Relaxed surfaces of Sr2HoOsO6 (I4/m)

Miller indices refer to the conventional cell with roughly a = 5.8 Å, c = 8.4 Å. A slab's termination, or an adsorbate's site, needn't be the most stable one. Unless it was free, the lattice is the bulk crystal's, which may come from another functional.

A (110) slab (6 Ho, 36 O, 6 Os and 12 Sr atoms), relaxed in r2SCAN with the first 20 atoms held:
60
Lattice="8.1371 0 0 0 8.2897 0 0 0 26.1351" pbc="T T F"
O 0.441 0 11.769
O 4.51 4.145 11.769
Sr 2.034 2.072 11.891
Sr 6.103 2.072 11.891
Sr 2.034 6.217 11.891
Sr 6.103 6.217 11.891
O 3.628 0 12.014
O 7.696 4.145 12.014
O 5.98 0 13.485
O 1.912 4.145 13.485
Ho 0 0 13.926
Os 4.069 0 13.926
O 4.069 1.959 13.926
O 0 2.186 13.926
Os 0 4.145 13.926
Ho 4.069 4.145 13.926
O 0 6.104 13.926
O 4.069 6.331 13.926
O 2.157 0 14.367
O 6.226 4.145 14.367
O 4.584 0 7.713
O 0.515 4.145 7.713
O 7.779 0 7.914
O 3.71 4.145 7.914
Sr 6.105 1.869 8.048
Sr 2.037 2.276 8.048
Sr 2.037 6.014 8.048
Sr 6.105 6.421 8.048
O 1.922 0 9.391
O 5.99 4.145 9.391
Os 0.029 0 9.821
Ho 4.043 0 9.809
Os 4.097 4.145 9.821
Ho 8.111 4.145 9.809
O 0.016 1.959 9.853
O 4.085 2.185 9.853
O 4.085 6.104 9.853
O 0.016 6.33 9.853
O 6.232 0 10.22
O 2.164 4.145 10.22
O 4.482 0 15.88
O 0.412 4.145 15.88
O 7.642 0 16.026
O 3.59 4.145 16.027
Sr 2.034 2.05 16.069
Sr 6.099 2.1 16.071
Sr 2.034 6.239 16.069
Sr 6.099 6.19 16.071
O 1.917 0 17.641
O 5.986 4.145 17.652
Os 8.101 0 17.818
O 0.017 1.944 17.808
O 4.085 2.202 17.813
Os 4.033 4.145 17.824
O 4.085 6.088 17.813
O 0.017 6.346 17.808
Ho 4.117 0 17.991
Ho 0.048 4.145 17.992
O 6.268 0 18.313
O 2.199 4.145 18.308

A (100) slab (4 Ho, 24 O, 4 Os and 8 Sr atoms), relaxed in r2SCAN with the first 16 atoms held:
40
Lattice="5.7538 0 0 0 8.2897 0 0 0 26.4574" pbc="T T F"
Os 2.877 0 11.79
O 2.877 1.959 11.79
Sr 0 2.072 11.79
Ho 2.877 4.145 11.79
Sr 0 6.217 11.79
O 2.877 6.331 11.79
O 4.54 0 12.83
O 1.04 4.145 13.004
O 1.837 0 13.454
O 4.09 4.145 13.627
Ho 0 0 14.667
Sr 2.877 2.072 14.667
O 0 2.186 14.667
Os 0 4.145 14.667
O 0 6.104 14.667
Sr 2.877 6.217 14.667
O 4.112 4.145 7.929
O 2.03 0 7.954
Ho 0.18 0 8.873
Sr 2.898 2.024 8.919
Sr 2.898 6.266 8.919
O 5.664 2.193 8.988
Os 5.583 4.145 9.029
O 5.664 6.097 8.988
O 1.682 4.145 9.88
O 3.973 0 10.172
O 4.829 4.145 10.739
O 1.188 0 10.767
O 3.802 0 15.719
O 1.689 4.145 15.69
O 4.658 4.145 16.286
O 1.195 0 16.577
Os 3.048 0 17.428
O 2.966 1.952 17.47
Sr 5.733 2.121 17.539
Sr 5.733 6.168 17.539
O 2.966 6.338 17.47
Ho 2.697 4.145 17.584
O 4.519 0 18.528
O 0.847 4.145 18.503

A (001) slab (4 Ho, 24 O, 4 Os and 8 Sr atoms), relaxed in r2SCAN with the first 20 atoms held:
40
Lattice="5.7538 0 0 0 5.7538 0 0 0 30.0205" pbc="T T F"
O 0 0 11.845
Sr 2.877 0 11.958
Sr 0 2.877 11.958
O 2.877 2.877 12.072
Ho 0 0 14.031
O 1.837 1.213 14.031
O 4.54 1.837 14.031
Os 2.877 2.877 14.031
O 1.213 3.917 14.031
O 3.917 4.54 14.031
O 2.877 2.877 15.99
Sr 2.877 0 16.103
Sr 0 2.877 16.103
O 0 0 16.217
Os 0 0 18.176
O 4.09 1.04 18.176
O 1.04 1.664 18.176
Ho 2.877 2.877 18.176
O 4.714 4.09 18.176
O 1.664 4.714 18.176
O 2.877 2.877 7.678
O 0 0 7.896
Sr 2.877 0 7.98
Sr 0 2.877 7.98
Ho 2.877 2.877 9.838
Os 0 0 9.858
O 4.083 1.031 9.883
O 1.031 1.671 9.883
O 4.723 4.083 9.883
O 1.671 4.723 9.883
O 0 0 20.162
Sr 2.877 0 20.348
Sr 0 2.877 20.348
O 2.877 2.877 20.299
Os 2.877 2.877 22.138
O 1.607 1.442 22.192
O 4.312 1.607 22.192
O 1.442 4.147 22.192
O 4.147 4.312 22.192
Ho 0 0 22.314

A (121) slab (10 Ho, 60 O, 10 Os and 20 Sr atoms), relaxed in r2SCAN with the first 36 atoms held:
100
Lattice="10.0908 0 0 -3.5292 11.0669 0 0 0 27.6539" pbc="T T F"
Os 3.405 0.973 12.001
Os 1.64 6.506 12.001
O 5.014 0.018 12.581
Sr -1.703 5.497 12.615
O 3.25 5.552 12.581
Sr -3.467 11.03 12.615
O -0.692 3.095 12.859
O -2.456 8.629 12.859
O 3.998 2.567 12.978
O 2.233 8.101 12.978
Ho 5.045 4.487 13.229
Ho 3.281 10.021 13.229
O 7.858 0.874 13.481
O 6.093 6.407 13.481
O 2.456 0.346 13.599
O 0.692 5.879 13.599
Sr 1.703 3.478 13.844
Sr -0.062 9.011 13.844
O 6.841 3.422 13.877
O 5.077 8.956 13.877
Os 8.45 2.468 14.458
Os 6.686 8.002 14.458
O -0.031 1.514 15.039
O -1.796 7.048 15.039
Sr 5.108 1.459 15.073
Sr 3.343 6.992 15.073
O 4.354 4.591 15.317
O 2.589 10.124 15.317
O -1.048 4.063 15.435
O -2.812 9.596 15.435
Ho 1.765 0.449 15.687
Ho 0 5.983 15.687
O 2.812 2.37 15.939
O 1.048 7.903 15.939
O 7.502 1.842 16.057
O 5.737 7.375 16.057
Sr 8.622 2.341 8.013
O 7.679 5.534 7.986
Sr 6.856 7.876 8.013
O 5.916 11.066 7.986
O 2.069 5.475 8.078
O 0.306 11.008 8.078
Ho 5.109 1.471 8.394
Ho 3.344 7.005 8.394
O 5.917 3.513 8.478
O 4.154 9.045 8.478
O 0.735 2.692 8.773
O -1.031 8.226 8.773
Sr 1.652 0.393 8.944
Sr -0.114 5.927 8.945
O 6.912 0.629 9.016
O 5.146 6.162 9.017
Os 6.668 4.953 9.478
Os 4.904 10.486 9.478
Sr 3.16 4.086 9.999
Sr 1.396 9.62 10
O 8.203 3.846 10.072
O 6.438 9.38 10.074
O 4.337 1.661 10.373
O 2.572 7.195 10.373
O 9.113 0.961 10.524
O 7.349 6.494 10.524
Ho 0.039 2.941 10.761
Ho -1.726 8.475 10.761
O 1.009 4.914 11.048
O -0.755 10.447 11.048
O 5.694 4.396 11.099
O 3.929 9.93 11.098
Sr 6.765 1.981 11.4
Sr 5 7.514 11.4
O 1.796 1.934 11.518
O 0.032 7.467 11.518
Sr 6.675 4.974 16.126
Sr 4.911 10.508 16.126
O 1.78 4.891 16.447
O 0.015 10.425 16.447
Os 3.467 3.923 16.991
Os 1.702 9.456 16.991
O 5.13 2.95 17.362
O 3.366 8.483 17.362
Sr 0.329 2.939 17.51
Sr -1.436 8.473 17.51
O 1.107 0.668 17.779
O -0.658 6.201 17.779
O 5.737 0.063 17.921
O 3.973 5.597 17.921
Ho 6.874 1.852 18.101
Ho 5.109 7.386 18.101
O 8.784 0.764 18.45
O 7.019 6.297 18.45
O 2.603 3.196 18.495
O 0.838 8.729 18.495
Sr 3.393 0.778 18.653
Sr 1.628 6.312 18.653
Os 8.359 5.058 18.968
Os 6.594 10.591 18.968
O 7.338 3.675 19.433
O 5.573 9.208 19.433
O -0.087 4.568 19.525
O -1.852 10.101 19.525

A (001) slab (8 Ho, 48 O, 8 Os and 16 Sr atoms), relaxed in r2SCAN with the first 36 atoms held:
80
Lattice="5.7538 0 0 0 11.5076 0 0 0 31.9794" pbc="T T F"
O 2.877 2.877 11.958
O 2.877 8.631 11.958
Ho 0 0 13.917
O 1.837 1.213 13.917
O 4.54 1.837 13.917
Os 2.877 2.877 13.917
O 1.213 3.917 13.917
O 3.917 4.54 13.917
Ho 0 5.754 13.917
O 1.837 6.967 13.917
O 4.54 7.591 13.917
Os 2.877 8.631 13.917
O 1.213 9.67 13.917
O 3.917 10.294 13.917
O 2.877 2.877 15.876
O 2.877 8.631 15.876
Sr 2.877 0 15.99
Sr 0 2.877 15.99
Sr 2.877 5.754 15.99
Sr 0 8.631 15.99
O 0 0 16.103
O 0 5.754 16.103
Os 0 0 18.062
O 4.09 1.04 18.062
O 1.04 1.664 18.062
Ho 2.877 2.877 18.062
O 4.714 4.09 18.062
O 1.664 4.714 18.062
Os 0 5.754 18.062
O 4.09 6.794 18.062
O 1.04 7.417 18.062
Ho 2.877 8.631 18.062
O 4.714 9.844 18.062
O 1.664 10.468 18.062
O 0 0 20.021
O 0 5.754 20.021
O 5.449 11.397 7.702
O 0.21 5.999 7.934
Sr 3.01 0.074 8.1
Sr 5.685 8.393 8.145
O 1.472 10.115 9.22
O 1.423 1.325 9.562
Os 0.015 11.476 9.576
O 4.225 7.033 9.678
O 4.417 10.003 9.664
Ho 2.858 3.004 9.832
O 4.535 4.237 9.816
Os 5.726 5.741 9.758
O 4.279 1.205 9.874
Ho 2.817 8.542 9.922
O 1.076 7.373 10.027
O 1.457 4.538 10.109
O 0.218 11.353 11.614
Sr 5.734 3.001 11.743
Sr 2.923 5.746 11.823
O 5.527 5.767 11.788
Sr 2.857 0.094 11.874
Sr 5.69 8.608 11.924
Sr 0.02 2.783 20.106
Sr 2.941 5.776 20.055
O 3.103 8.616 20.192
Sr 5.708 8.639 20.156
Sr 2.897 11.384 20.236
O 2.659 3.031 20.366
O 1.42 9.846 21.871
O 1.801 7.011 21.952
O 4.352 1.672 22.105
Ho 0.06 5.842 22.057
Ho 0.019 11.38 22.148
Os 2.905 8.643 22.221
O 4.096 10.147 22.162
O 4.214 4.381 22.315
O 4.406 7.351 22.301
O 1.454 1.551 22.418
Os 2.862 2.908 22.403
O 1.405 4.269 22.76
Sr 2.946 5.99 23.834
Sr 5.621 2.802 23.88
O 2.668 8.385 24.045
O 3.182 2.988 24.278

A (110) slab (10 Ho, 60 O, 10 Os and 20 Sr atoms), relaxed in r2SCAN with the first 40 atoms held:
100
Lattice="8.1371 0 0 0 8.2897 0 0 0 34.2722" pbc="T T F"
O 5.98 0 13.485
O 1.912 4.145 13.485
Ho 0 0 13.926
Os 4.069 0 13.926
O 4.069 1.959 13.926
O 0 2.186 13.926
Os 0 4.145 13.926
Ho 4.069 4.145 13.926
O 0 6.104 13.926
O 4.069 6.331 13.926
O 2.157 0 14.367
O 6.226 4.145 14.367
O 4.51 0 15.837
O 0.441 4.145 15.837
Sr 2.034 2.072 15.96
Sr 6.103 2.072 15.96
Sr 2.034 6.217 15.96
Sr 6.103 6.217 15.96
O 7.696 0 16.083
O 3.628 4.145 16.083
O 1.912 0 17.553
O 5.98 4.145 17.553
Os 0 0 17.994
Ho 4.069 0 17.994
O 0 1.959 17.994
O 4.069 2.186 17.994
Ho 0 4.145 17.994
Os 4.069 4.145 17.994
O 4.069 6.104 17.994
O 0 6.331 17.994
O 6.226 0 18.435
O 2.157 4.145 18.435
O 0.441 0 19.906
O 4.51 4.145 19.906
Sr 2.034 2.072 20.028
Sr 6.103 2.072 20.028
Sr 2.034 6.217 20.028
Sr 6.103 6.217 20.028
O 3.628 0 20.151
O 7.696 4.145 20.151
O 4.583 0 7.719
O 0.512 4.145 7.719
O 7.77 0 7.917
O 3.7 4.145 7.917
Sr 6.099 1.869 8.055
Sr 2.03 2.276 8.055
Sr 2.03 6.014 8.055
Sr 6.099 6.421 8.055
O 1.915 0 9.39
O 5.983 4.145 9.39
Os 0.022 0 9.822
Ho 4.036 0 9.812
Os 4.09 4.145 9.822
Ho 8.104 4.145 9.813
O 0.009 1.959 9.859
O 4.077 2.186 9.859
O 4.077 6.104 9.859
O 0.009 6.33 9.859
O 6.227 0 10.233
O 2.158 4.145 10.233
O 0.437 0 11.766
O 4.506 4.145 11.765
Sr 2.028 2.076 11.921
Sr 6.096 2.069 11.921
Sr 2.028 6.214 11.921
Sr 6.096 6.221 11.921
O 3.632 0 12.02
O 7.7 4.145 12.021
O 5.965 0 21.624
O 1.897 4.145 21.625
Ho 8.135 0 22.01
O 4.057 1.956 22.041
O 8.126 2.189 22.041
Ho 4.067 4.145 22.01
O 8.126 6.101 22.041
O 4.057 6.334 22.041
Os 4.055 0 22.071
Os 8.123 4.145 22.071
O 2.146 0 22.523
O 6.214 4.145 22.523
O 4.473 0 24.012
O 0.404 4.145 24.012
O 7.659 0 24.134
O 3.593 4.145 24.134
Sr 2.03 2.053 24.198
Sr 6.098 2.092 24.198
Sr 2.03 6.236 24.198
Sr 6.098 6.198 24.198
O 1.916 0 25.776
O 5.985 4.145 25.777
Os 8.101 0 25.931
O 0.014 1.944 25.93
O 4.082 2.201 25.931
Os 4.032 4.145 25.932
O 4.082 6.089 25.931
O 0.014 6.346 25.93
Ho 4.113 0 26.124
Ho 0.043 4.145 26.123
O 6.265 0 26.418
O 2.196 4.145 26.417

A (121) slab (10 Ho, 60 O, 10 Os and 20 Sr atoms, net moment 0.9 μB), relaxed in r2SCAN with the first 36 atoms held:
100
Lattice="10.0896 0 0 -3.5298 11.065 0 0 0 27.6514" pbc="T T F"
Os 3.405 0.972 12
Os 1.64 6.505 12
O 5.014 0.019 12.58
Sr -1.702 5.495 12.614
O 3.249 5.551 12.58
Sr -3.467 11.028 12.614
O -0.693 3.093 12.858
O -2.457 8.625 12.858
O 3.998 2.567 12.975
O 2.233 8.099 12.975
Ho 5.045 4.486 13.228
Ho 3.28 10.019 13.228
O 7.856 0.873 13.482
O 6.091 6.406 13.482
O 2.457 0.347 13.599
O 0.693 5.88 13.599
Sr 1.702 3.477 13.843
Sr -0.062 9.009 13.843
O 6.841 3.421 13.876
O 5.076 8.954 13.876
Os 8.45 2.468 14.457
Os 6.685 8 14.457
O -0.031 1.514 15.037
O -1.796 7.046 15.037
Sr 5.107 1.458 15.071
Sr 3.342 6.991 15.071
O 4.352 4.588 15.315
O 2.587 10.121 15.315
O -1.047 4.062 15.432
O -2.811 9.594 15.432
Ho 1.765 0.449 15.685
Ho 0 5.982 15.685
O 2.811 2.369 15.939
O 1.047 7.901 15.939
O 7.502 1.843 16.056
O 5.737 7.375 16.056
Sr 8.932 2.15 7.952
O 1.932 5.575 8.035
O 7.528 5.647 7.964
Sr 6.67 8.076 7.995
O 6.084 10.882 7.981
O 0.487 10.952 8.068
Ho 5.195 1.477 8.399
Ho 3.304 7.028 8.418
O 5.698 3.642 8.503
O 4.122 9.041 8.475
O -1.214 8.369 8.729
O 0.997 2.615 8.831
Sr 1.818 0.238 8.899
O 7.059 0.725 8.922
Sr -0.236 6.052 8.952
O 5.109 6.211 9.111
Os 6.641 4.966 9.441
Os 4.923 10.478 9.491
O 8.237 3.805 9.845
Sr 2.972 3.993 9.751
Sr 1.464 9.633 10.102
O 6.348 9.314 10.199
O 4.379 1.617 10.367
O 2.556 7.225 10.386
O 9.172 0.969 10.503
O 7.436 6.429 10.501
Ho 0.048 2.936 10.753
Ho -1.758 8.469 10.774
O 0.98 4.933 11.014
O 5.866 4.399 11.126
O 3.846 10.017 11.087
O -0.761 10.434 11.059
Sr 6.825 1.958 11.394
Sr 4.948 7.505 11.422
O 0.037 7.478 11.478
O 1.798 1.954 11.567
Sr 6.675 4.972 16.128
Sr 4.906 10.505 16.131
O 1.779 4.89 16.443
O 0.014 10.422 16.447
Os 3.465 3.922 16.99
Os 1.703 9.455 16.991
O 5.129 2.95 17.361
O 3.369 8.486 17.358
Sr 0.328 2.938 17.507
Sr -1.433 8.468 17.514
O 1.107 0.667 17.776
O -0.659 6.197 17.775
O 5.738 0.066 17.918
O 3.968 5.599 17.917
Ho 6.874 1.856 18.104
Ho 5.109 7.383 18.101
O 8.783 0.763 18.448
O 7.014 6.288 18.444
O 2.602 3.197 18.495
O 0.842 8.728 18.497
Sr 3.394 0.779 18.651
Sr 1.621 6.303 18.655
Os 8.352 5.047 18.966
Os 6.593 10.59 18.968
O 7.325 3.67 19.447
O 5.574 9.206 19.434
O -0.092 4.554 19.518
O -1.851 10.101 19.525
